Relaxed structures: F-43m TiCoSb(110) on I-42d CuInSe2(110)

2 cells of TiCoSb(110) on 1 of CuInSe2(110), with [1-1-2] along [1-11]; the film is strained by −0.6% and −0.9% in the plane and +0.6% along its normal. The learned potential PET-MAD placed the film on the substrate, for up to three pairs of terminations. DFT then relaxed up to 6 Å on each side of the interface, with the rest of the substrate held and the rest of the film rigid, and the same atoms of each slab alone.

The interface (22 Co, 11 Cu, 11 In, 22 Sb, 22 Se and 22 Ti atoms), relaxed in r2SCAN+rVV10:
110
Lattice="7.1032 0 0 -2.3901 6.689 0 0 0 57.6" pbc="T T F"
Se 2.552 0.927 6.95
Se 4.715 4.078 7.117
Cu 2.667 3.074 7.838
In -1.908 6.515 7.822
Cu 3.309 0.126 9.059
Se 1.193 4.343 9.162
In 5.916 3.265 9.264
Se 5.732 0.689 9.395
Se 2.285 0.762 11.163
In 2.359 3.377 11.286
Cu 4.705 6.684 11.27
Se 4.801 4.273 11.421
Se 5.988 0.937 13.211
In 3.552 0 13.335
Cu -1.195 3.345 13.335
Se 1.099 4.08 13.458
Se 4.65 4.08 15.257
In 0 0 15.38
Cu 2.357 3.345 15.38
Se 2.436 0.937 15.504
Se 1.241 4.282 17.302
Cu 3.552 0 17.426
In -1.195 3.345 17.426
Se 5.845 0.735 17.549
Se 2.294 0.735 19.348
Cu 0 0 19.472
In 2.357 3.345 19.472
Se 4.793 4.282 19.595
Se 5.988 0.937 21.394
In 3.552 0 21.517
Cu -1.195 3.345 21.517
Se 1.099 4.08 21.641
Se 4.66 4.082 23.439
Cu 2.395 3.311 23.493
In 0.017 0.006 23.553
Se 2.461 0.931 23.722
Se 1.203 4.35 25.313
In 5.885 3.368 25.648
Cu 3.549 0.05 25.7
Se 5.875 0.743 25.737
In 2.112 3.393 27.467
Cu 0.067 0.189 27.638
Se 2.502 0.725 27.766
Se 4.798 4.314 27.87
Sb 5.9 1.009 29.7
Ti 3.546 2.647 29.811
Ti -1.237 6.066 29.8
Co 3.473 0.234 29.889
Co 5.803 3.561 29.869
Sb 1.086 4.401 29.859
Co -0.049 0.204 31.849
Ti -0.091 2.688 31.841
Co 2.32 3.531 31.848
Ti 2.31 6.089 31.844
Sb 2.302 1.038 31.905
Sb 4.663 4.393 31.893
Co 3.502 0.204 33.95
Sb 5.879 1.029 33.943
Ti 3.501 2.706 33.948
Co -1.249 3.546 33.946
Sb 1.133 4.372 33.926
Ti -1.245 6.046 33.953
Co -0.051 0.203 36.018
Sb 2.323 1.032 36.016
Ti -0.053 2.706 36.017
Co 2.305 3.548 36.018
Sb 4.679 4.377 36.016
Ti 2.304 6.05 36.017
Co 3.5 0.203 38.094
Sb 5.874 1.032 38.093
Ti 3.499 2.706 38.094
Co -1.246 3.548 38.094
Sb 1.128 4.377 38.093
Ti -1.248 6.05 38.094
Co -0.051 0.203 40.171
Sb 2.323 1.032 40.17
Ti -0.053 2.706 40.171
Co 2.305 3.548 40.171
Sb 4.679 4.377 40.17
Ti 2.304 6.05 40.171
Co 3.5 0.203 42.248
Sb 5.874 1.032 42.247
Ti 3.499 2.706 42.248
Co -1.246 3.548 42.248
Sb 1.128 4.377 42.247
Ti -1.248 6.05 42.248
Co -0.051 0.203 44.325
Sb 2.323 1.032 44.324
Ti -0.053 2.706 44.325
Co 2.305 3.548 44.325
Sb 4.679 4.377 44.324
Ti 2.304 6.05 44.325
Co 3.509 0.196 46.357
Sb 5.882 1.026 46.409
Ti 3.505 2.703 46.37
Co -1.238 3.541 46.357
Sb 1.136 4.37 46.409
Ti -1.241 6.047 46.37
Sb 2.33 1.029 48.41
Sb 4.687 4.373 48.41
Co -0.008 0.173 48.455
Ti -0.049 2.703 48.526
Co 2.348 3.518 48.455
Ti 2.308 6.048 48.526
Co 3.567 0.154 50.353
Ti 3.572 2.659 50.395
Co -1.179 3.498 50.353
Ti -1.175 6.004 50.395
Sb 5.973 0.961 50.699
Sb 1.226 4.305 50.699

The strained slab of F-43m TiCoSb(110) alone (22 Co, 22 Sb and 22 Ti atoms), relaxed in r2SCAN+rVV10:
66
Lattice="7.1032 0 0 -2.3901 6.689 0 0 0 34.56" pbc="T T F"
Sb 6.011 0.96 6.693
Sb 1.264 4.304 6.693
Co 3.558 0.185 7.089
Ti 3.601 2.658 7.061
Co -1.189 3.53 7.09
Ti -1.146 6.002 7.061
Ti -0.085 2.752 8.907
Ti 2.272 6.097 8.907
Co -0.013 0.199 8.956
Sb 2.3 1.072 9.035
Co 2.344 3.543 8.956
Sb 4.657 4.416 9.035
Sb 5.883 1.05 11.032
Sb 1.136 4.394 11.032
Co 3.499 0.227 11.07
Ti 3.506 2.725 11.069
Co -1.248 3.572 11.07
Ti -1.24 6.069 11.069
Co -0.054 0.229 13.129
Sb 2.321 1.058 13.127
Ti -0.055 2.732 13.128
Co 2.303 3.573 13.129
Sb 4.677 4.402 13.127
Ti 2.301 6.076 13.128
Co 3.498 0.229 15.206
Sb 5.872 1.058 15.204
Ti 3.496 2.732 15.205
Co -1.249 3.573 15.206
Sb 1.125 4.402 15.204
Ti -1.25 6.076 15.205
Co -0.054 0.229 17.282
Sb 2.321 1.058 17.281
Ti -0.055 2.732 17.282
Co 2.303 3.573 17.282
Sb 4.677 4.402 17.281
Ti 2.301 6.076 17.282
Co 3.498 0.229 19.359
Sb 5.872 1.058 19.358
Ti 3.496 2.732 19.359
Co -1.249 3.573 19.359
Sb 1.125 4.402 19.358
Ti -1.25 6.076 19.359
Co -0.054 0.229 21.436
Sb 2.321 1.058 21.435
Ti -0.055 2.732 21.436
Co 2.303 3.573 21.436
Sb 4.677 4.402 21.435
Ti 2.301 6.076 21.436
Co 3.507 0.222 23.468
Sb 5.88 1.052 23.52
Ti 3.503 2.728 23.481
Co -1.24 3.566 23.468
Sb 1.133 4.396 23.52
Ti -1.244 6.073 23.481
Sb 2.328 1.054 25.521
Sb 4.684 4.399 25.521
Co -0.011 0.199 25.566
Ti -0.051 2.729 25.637
Co 2.346 3.543 25.566
Ti 2.306 6.074 25.637
Co 3.565 0.18 27.464
Ti 3.569 2.685 27.506
Co -1.182 3.524 27.464
Ti -1.177 6.029 27.506
Sb 5.971 0.987 27.81
Sb 1.224 4.331 27.81
